Relaxed structures: C2/c Ta6S(10-1) on P-1 HfZrO4(001) [baddeleyite (001)]

1 cell of Ta6S(10-1) on 3 of HfZrO4(001), with [010] along [010]; the film is strained by +3.0% and −1.2% in the plane and −0.4% along its normal. The learned potential PET-MAD placed the film on the substrate, for up to three pairs of terminations. DFT then relaxed up to 6 Å on each side of the interface, with the rest of the substrate held and the rest of the film rigid, and the same atoms of each slab alone.

The interface (24 Hf, 96 O, 8 S, 48 Ta and 24 Zr atoms), relaxed in r2SCAN+rVV10:
200
Lattice="0.0125 5.1936 0 -15.3547 0 0 0 0 46.08" pbc="T T F"
O -12.544 3.72 6.68
O -7.426 3.72 6.68
O -2.307 3.72 6.68
O -10.248 1.075 7.023
O -5.13 1.075 7.023
O -0.012 1.075 7.023
Zr -13.785 5.01 7.576
Zr -8.667 5.01 7.576
Zr -3.549 5.01 7.576
Hf -11.415 2.479 7.857
Hf -6.297 2.479 7.857
Hf -1.179 2.479 7.857
O -14.998 3.677 8.339
O -9.879 3.677 8.339
O -4.761 3.677 8.339
O -12.993 1.356 8.746
O -7.875 1.356 8.746
O -2.757 1.356 8.746
O -12.605 3.999 9.25
O -7.486 3.999 9.25
O -2.368 3.999 9.25
O -10.665 1.725 9.787
O -5.547 1.725 9.787
O -0.429 1.725 9.787
Hf -14.089 2.856 10.162
Hf -8.971 2.856 10.162
Hf -3.852 2.856 10.162
Zr -11.848 0.26 10.543
Zr -6.73 0.26 10.543
Zr -1.611 0.26 10.543
O -15.288 4.308 10.907
O -10.169 4.308 10.907
O -5.051 4.308 10.907
O -13.437 1.36 11.503
O -8.318 1.36 11.503
O -3.2 1.36 11.503
O -12.961 3.861 11.812
O -7.843 3.861 11.812
O -2.725 3.861 11.812
O -11.138 0.894 12.498
O -6.02 0.894 12.498
O -0.902 0.894 12.498
Zr -14.516 4.999 12.774
Zr -9.398 4.999 12.774
Zr -4.28 4.999 12.774
Hf -12.307 2.41 13.201
Hf -7.189 2.41 13.201
Hf -2.07 2.41 13.201
O -10.579 3.48 13.479
O -5.461 3.48 13.479
O -0.343 3.48 13.479
O -13.871 1.296 14.182
O -8.753 1.296 14.182
O -3.635 1.296 14.182
O -13.376 3.943 14.398
O -8.257 3.943 14.398
O -3.139 3.943 14.398
O -11.549 1.758 15.102
O -6.431 1.758 15.102
O -1.313 1.758 15.102
Hf -14.94 2.828 15.379
Hf -9.822 2.828 15.379
Hf -4.704 2.828 15.379
Zr -12.73 0.239 15.807
Zr -7.612 0.239 15.807
Zr -2.494 0.239 15.807
O -10.99 4.344 16.082
O -5.872 4.344 16.082
O -0.754 4.344 16.082
O -14.31 1.368 16.794
O -9.192 1.368 16.794
O -4.074 1.368 16.794
O -13.799 3.859 17.01
O -8.681 3.859 17.01
O -3.563 3.859 17.01
O -12.001 0.883 17.722
O -6.882 0.883 17.722
O -1.764 0.883 17.722
Zr -10.261 4.988 17.997
Zr -5.142 4.988 17.997
Zr -0.024 4.988 17.997
Hf -13.169 2.399 18.425
Hf -8.051 2.399 18.425
Hf -2.933 2.399 18.425
O -11.442 3.469 18.702
O -6.324 3.469 18.702
O -1.205 3.469 18.702
O -14.734 1.284 19.406
O -9.616 1.284 19.406
O -4.497 1.284 19.406
O -14.238 3.932 19.622
O -9.12 3.932 19.622
O -4.002 3.932 19.622
O -12.412 1.747 20.326
O -7.294 1.747 20.326
O -2.175 1.747 20.326
Hf -10.684 2.817 20.603
Hf -5.566 2.817 20.603
Hf -0.448 2.817 20.603
Zr -13.593 0.228 21.03
Zr -8.475 0.228 21.03
Zr -3.357 0.228 21.03
O -11.853 4.333 21.306
O -6.735 4.333 21.306
O -1.616 4.333 21.306
O -15.16 1.367 22.024
O -10.043 1.354 21.99
O -4.924 1.35 21.985
O -4.419 3.85 22.223
O -9.567 3.847 22.269
O -14.65 3.871 22.32
O -2.599 0.855 22.916
O -12.831 0.951 22.937
O -7.778 0.816 22.975
Zr -6.031 4.939 23.206
Zr -11.126 5.007 23.259
Zr -0.877 4.975 23.267
Hf -8.953 2.358 23.641
Hf -3.773 2.369 23.582
Hf -13.999 2.404 23.71
O -7.164 3.374 23.845
O -2.028 3.439 23.915
O -12.342 3.586 24.082
O -5.339 1.224 24.513
O -10.478 1.268 24.572
O -0.166 1.263 24.645
O -4.822 3.815 24.837
O -9.924 3.893 24.95
O -15.097 3.915 25.119
O -2.941 1.611 25.42
O -13.199 1.723 25.616
O -8.148 1.777 25.582
Hf -6.444 2.754 25.754
Hf -1.331 2.695 25.874
Hf -11.535 2.868 25.955
Zr -4.154 0.155 26.06
Zr -9.037 0.059 26.24
Zr -14.4 0.316 26.399
O -7.162 4.491 26.401
O -2.379 4.312 26.502
O -12.664 4.435 26.825
O -5.256 1.677 27.023
O -10.406 1.499 27.073
O -0.45 1.476 27.267
Ta -11.516 0.156 28.317
Ta -2.537 4.34 28.521
Ta -4.039 1.672 28.584
Ta -9.999 2.871 28.652
S -15.265 4.043 28.768
S -7.526 2.963 28.995
Ta -13.004 2.925 29.245
Ta -1.099 1.655 29.333
Ta -5.433 4.263 29.45
Ta -8.579 0.235 29.817
Ta -13.618 0.442 30.41
Ta -5.923 1.565 30.617
Ta -10.979 1.681 30.927
Ta -10.987 4.273 30.919
Ta -3.285 0.31 31.002
Ta -3.31 2.918 30.97
Ta -0.748 4.148 31.163
Ta -8.43 3.051 31.342
Ta -13.35 3.053 32.234
Ta -5.675 4.185 32.345
Ta -1.166 1.598 32.592
S -14.46 0.149 32.738
Ta -8.863 0.455 32.665
S -6.734 1.891 32.847
Ta -11.986 0.43 33.197
Ta -4.287 1.586 33.249
Ta -10.524 3.222 33.554
Ta -2.884 3.996 33.551
Ta -7.945 3.209 34.49
Ta -0.302 3.983 34.482
Ta -6.503 0.478 34.801
Ta -14.185 1.532 34.791
S -11.737 1.837 35.239
S -4.07 0.19 35.251
Ta -9.638 0.484 35.4
Ta -1.963 1.53 35.397
Ta -5.138 3.13 35.701
Ta -12.826 4.066 35.693
Ta -10.117 3.195 36.767
Ta -2.439 4.015 36.764
Ta -15.184 0.148 36.986
Ta -7.499 1.86 36.993
Ta -15.15 2.75 37.05
Ta -7.465 4.451 37.06
Ta -4.848 0.636 37.515
Ta -12.519 1.354 37.498
Ta -9.687 0.583 38.427
Ta -2.013 1.421 38.426
Ta -5.443 3.186 38.668
Ta -13.12 4.001 38.654
S -10.947 2.748 39.175
S -3.261 4.434 39.178
Ta -8.361 3.15 39.324
Ta -0.676 4.045 39.318
Ta -6.993 0.626 39.433
Ta -14.666 1.381 39.421

The strained slab of C2/c Ta6S(10-1) alone (8 S and 48 Ta atoms), relaxed in r2SCAN+rVV10:
56
Lattice="0.0125 5.1936 0 -15.3547 0 0 0 0 24" pbc="T T F"
Ta -11.587 0.63 6.528
Ta -3.904 1.434 6.52
Ta -10.12 3.146 6.662
Ta -2.436 4.106 6.658
S -7.599 2.813 6.842
S -15.267 4.45 6.846
Ta -5.374 4.067 7.339
Ta -13.054 3.19 7.351
Ta -8.82 0.604 7.602
Ta -1.142 1.454 7.603
Ta -13.664 0.634 8.514
Ta -5.983 1.434 8.502
Ta -3.357 2.79 8.934
Ta -11.028 4.465 8.938
Ta -3.361 0.19 8.993
Ta -11.029 1.872 9.001
Ta -8.425 3.192 9.226
Ta -0.749 4.058 9.226
Ta -13.35 3.153 10.308
Ta -5.679 4.103 10.3
Ta -8.904 0.512 10.601
Ta -1.233 1.545 10.599
S -14.491 0.166 10.77
S -6.805 1.881 10.76
Ta -12.023 0.496 11.21
Ta -4.35 1.567 11.206
Ta -10.555 3.246 11.538
Ta -2.914 4.02 11.535
Ta -7.976 3.233 12.474
Ta -0.333 4.007 12.466
Ta -6.533 0.502 12.785
Ta -14.216 1.556 12.775
S -4.1 0.214 13.235
S -11.768 1.861 13.223
Ta -9.669 0.508 13.384
Ta -1.994 1.554 13.381
Ta -5.168 3.154 13.685
Ta -12.857 4.09 13.677
Ta -2.47 4.038 14.748
Ta -10.147 3.219 14.751
Ta -15.215 0.172 14.97
Ta -7.53 1.884 14.977
Ta -15.181 2.774 15.034
Ta -7.496 4.475 15.045
Ta -4.879 0.66 15.499
Ta -12.549 1.378 15.482
Ta -9.718 0.607 16.411
Ta -2.044 1.445 16.41
Ta -13.151 4.024 16.638
Ta -5.474 3.21 16.652
S -10.978 2.772 17.16
S -3.292 4.458 17.162
Ta -8.391 3.174 17.308
Ta -0.707 4.069 17.302
Ta -7.024 0.65 17.417
Ta -14.696 1.405 17.406

The interface (24 Hf, 96 O, 8 S, 48 Ta and 24 Zr atoms), relaxed in r2SCAN+rVV10:
200
Lattice="0.0125 5.1936 0 -15.3547 0 0 0 0 46.08" pbc="T T F"
O -12.116 4.133 6.687
O -6.997 4.133 6.687
O -1.879 4.133 6.687
O -14.886 1.612 7.008
O -9.768 1.612 7.008
O -4.649 1.612 7.008
Hf -13.349 2.866 7.611
Hf -8.231 2.866 7.611
Hf -3.113 2.866 7.611
Zr -10.976 0.219 7.816
Zr -5.858 0.219 7.816
Zr -0.739 0.219 7.816
O -14.586 4.178 8.351
O -9.467 4.178 8.351
O -4.349 4.178 8.351
O -12.551 1.336 8.747
O -7.433 1.336 8.747
O -2.315 1.336 8.747
O -12.198 3.843 9.27
O -7.08 3.843 9.27
O -1.962 3.843 9.27
O -10.244 0.973 9.787
O -5.126 0.973 9.787
O -0.008 0.973 9.787
Zr -13.68 5.004 10.18
Zr -8.561 5.004 10.18
Zr -3.443 5.004 10.18
Hf -11.423 2.415 10.563
Hf -6.305 2.415 10.563
Hf -1.187 2.415 10.563
O -14.878 3.546 10.927
O -9.76 3.546 10.927
O -4.642 3.546 10.927
O -12.999 1.329 11.514
O -7.881 1.329 11.514
O -2.763 1.329 11.514
O -12.538 3.974 11.831
O -7.42 3.974 11.831
O -2.302 3.974 11.831
O -10.687 1.769 12.502
O -5.569 1.769 12.502
O -0.45 1.769 12.502
Hf -14.078 2.839 12.779
Hf -8.959 2.839 12.779
Hf -3.841 2.839 12.779
Zr -11.868 0.25 13.207
Zr -6.75 0.25 13.207
Zr -1.632 0.25 13.207
O -15.246 4.355 13.482
O -10.128 4.355 13.482
O -5.01 4.355 13.482
O -13.448 1.379 14.194
O -8.329 1.379 14.194
O -3.211 1.379 14.194
O -12.937 3.871 14.41
O -7.819 3.871 14.41
O -2.7 3.871 14.41
O -11.138 0.894 15.122
O -6.02 0.894 15.122
O -0.902 0.894 15.122
Zr -14.516 4.999 15.398
Zr -9.398 4.999 15.398
Zr -4.28 4.999 15.398
Hf -12.307 2.41 15.825
Hf -7.189 2.41 15.825
Hf -2.07 2.41 15.825
O -10.579 3.48 16.103
O -5.461 3.48 16.103
O -0.343 3.48 16.103
O -13.871 1.296 16.806
O -8.753 1.296 16.806
O -3.635 1.296 16.806
O -13.376 3.943 17.022
O -8.257 3.943 17.022
O -3.139 3.943 17.022
O -11.549 1.758 17.726
O -6.431 1.758 17.726
O -1.313 1.758 17.726
Hf -14.94 2.828 18.003
Hf -9.822 2.828 18.003
Hf -4.704 2.828 18.003
Zr -12.73 0.239 18.431
Zr -7.612 0.239 18.431
Zr -2.494 0.239 18.431
O -10.99 4.344 18.706
O -5.872 4.344 18.706
O -0.754 4.344 18.706
O -14.31 1.368 19.418
O -9.192 1.368 19.418
O -4.074 1.368 19.418
O -13.799 3.859 19.634
O -8.681 3.859 19.634
O -3.563 3.859 19.634
O -12.001 0.883 20.346
O -6.882 0.883 20.346
O -1.764 0.883 20.346
Zr -10.261 4.988 20.621
Zr -5.142 4.988 20.621
Zr -0.024 4.988 20.621
Hf -13.169 2.399 21.049
Hf -8.051 2.399 21.049
Hf -2.933 2.399 21.049
O -11.442 3.469 21.326
O -6.324 3.469 21.326
O -1.205 3.469 21.326
O -14.718 1.28 21.992
O -9.607 1.271 22.038
O -4.488 1.278 22.005
O -14.235 3.93 22.24
O -9.109 3.915 22.323
O -4.023 3.932 22.276
O -7.258 1.661 22.931
O -12.4 1.782 22.947
O -2.201 1.795 22.966
Hf -0.481 2.858 23.215
Hf -10.688 2.832 23.271
Hf -5.577 2.794 23.256
Zr -13.569 0.24 23.595
Zr -8.451 0.216 23.716
Zr -3.371 0.248 23.65
O -11.799 4.374 23.918
O -1.584 4.408 23.883
O -6.796 4.186 24.101
O -15.123 1.42 24.527
O -4.903 1.377 24.597
O -9.98 1.384 24.663
O -4.371 3.896 24.94
O -14.627 3.98 24.865
O -9.523 3.888 25.131
O -12.794 0.937 25.484
O -7.64 0.942 25.609
O -2.57 0.855 25.567
Zr -0.88 5.032 25.856
Zr -11.142 5.09 25.946
Hf -13.936 2.477 26.048
Zr -5.99 4.92 25.983
Hf -3.529 2.521 26.2
Hf -8.871 2.312 26.364
O -1.731 3.318 26.43
O -12.117 3.36 26.446
O -7.183 3.379 26.916
O -15.126 1.131 27.044
O -4.756 1.037 27.1
O -10.191 1.138 27.288
Ta -5.969 2.317 28.269
Ta -13.82 0.806 28.495
Ta -12.321 3.427 28.474
Ta -4.422 4.768 28.632
S -9.7 3.712 28.723
S -1.899 5.069 28.912
Ta -7.407 4.747 29.149
Ta -10.901 0.852 29.294
Ta -15.225 3.558 29.343
Ta -3.051 2.174 29.77
Ta -8.039 2.061 30.376
Ta -0.347 1.018 30.603
Ta -5.43 0.8 30.881
Ta -13.077 2.227 30.928
Ta -5.426 3.403 30.868
Ta -13.089 4.814 30.913
Ta -10.536 3.565 31.107
Ta -2.836 4.595 31.255
Ta -7.78 4.64 32.186
Ta -0.071 3.566 32.3
Ta -10.956 0.918 32.532
Ta -3.305 2.03 32.602
S -8.89 2.344 32.676
S -1.18 0.606 32.8
Ta -6.415 2.078 33.145
Ta -14.061 0.946 33.191
Ta -12.633 3.718 33.497
Ta -4.992 4.492 33.494
Ta -10.054 3.705 34.433
Ta -2.411 4.48 34.425
Ta -8.611 0.974 34.744
Ta -0.939 2.029 34.734
S -6.178 0.686 35.194
S -13.845 2.333 35.182
Ta -11.746 0.981 35.343
Ta -4.072 2.026 35.34
Ta -7.246 3.626 35.644
Ta -14.934 4.562 35.636
Ta -12.225 3.692 36.71
Ta -4.547 4.511 36.708
Ta -1.938 0.644 36.929
Ta -9.608 2.356 36.936
Ta -1.904 3.246 36.993
Ta -9.574 4.947 37.004
Ta -14.627 1.85 37.44
Ta -6.957 1.133 37.458
Ta -11.795 1.079 38.37
Ta -4.122 1.917 38.37
Ta -7.552 3.682 38.611
Ta -15.228 4.497 38.596
S -13.055 3.244 39.118
S -5.369 4.93 39.121
Ta -10.469 3.646 39.267
Ta -2.785 4.541 39.261
Ta -9.102 1.122 39.376
Ta -1.419 1.877 39.364
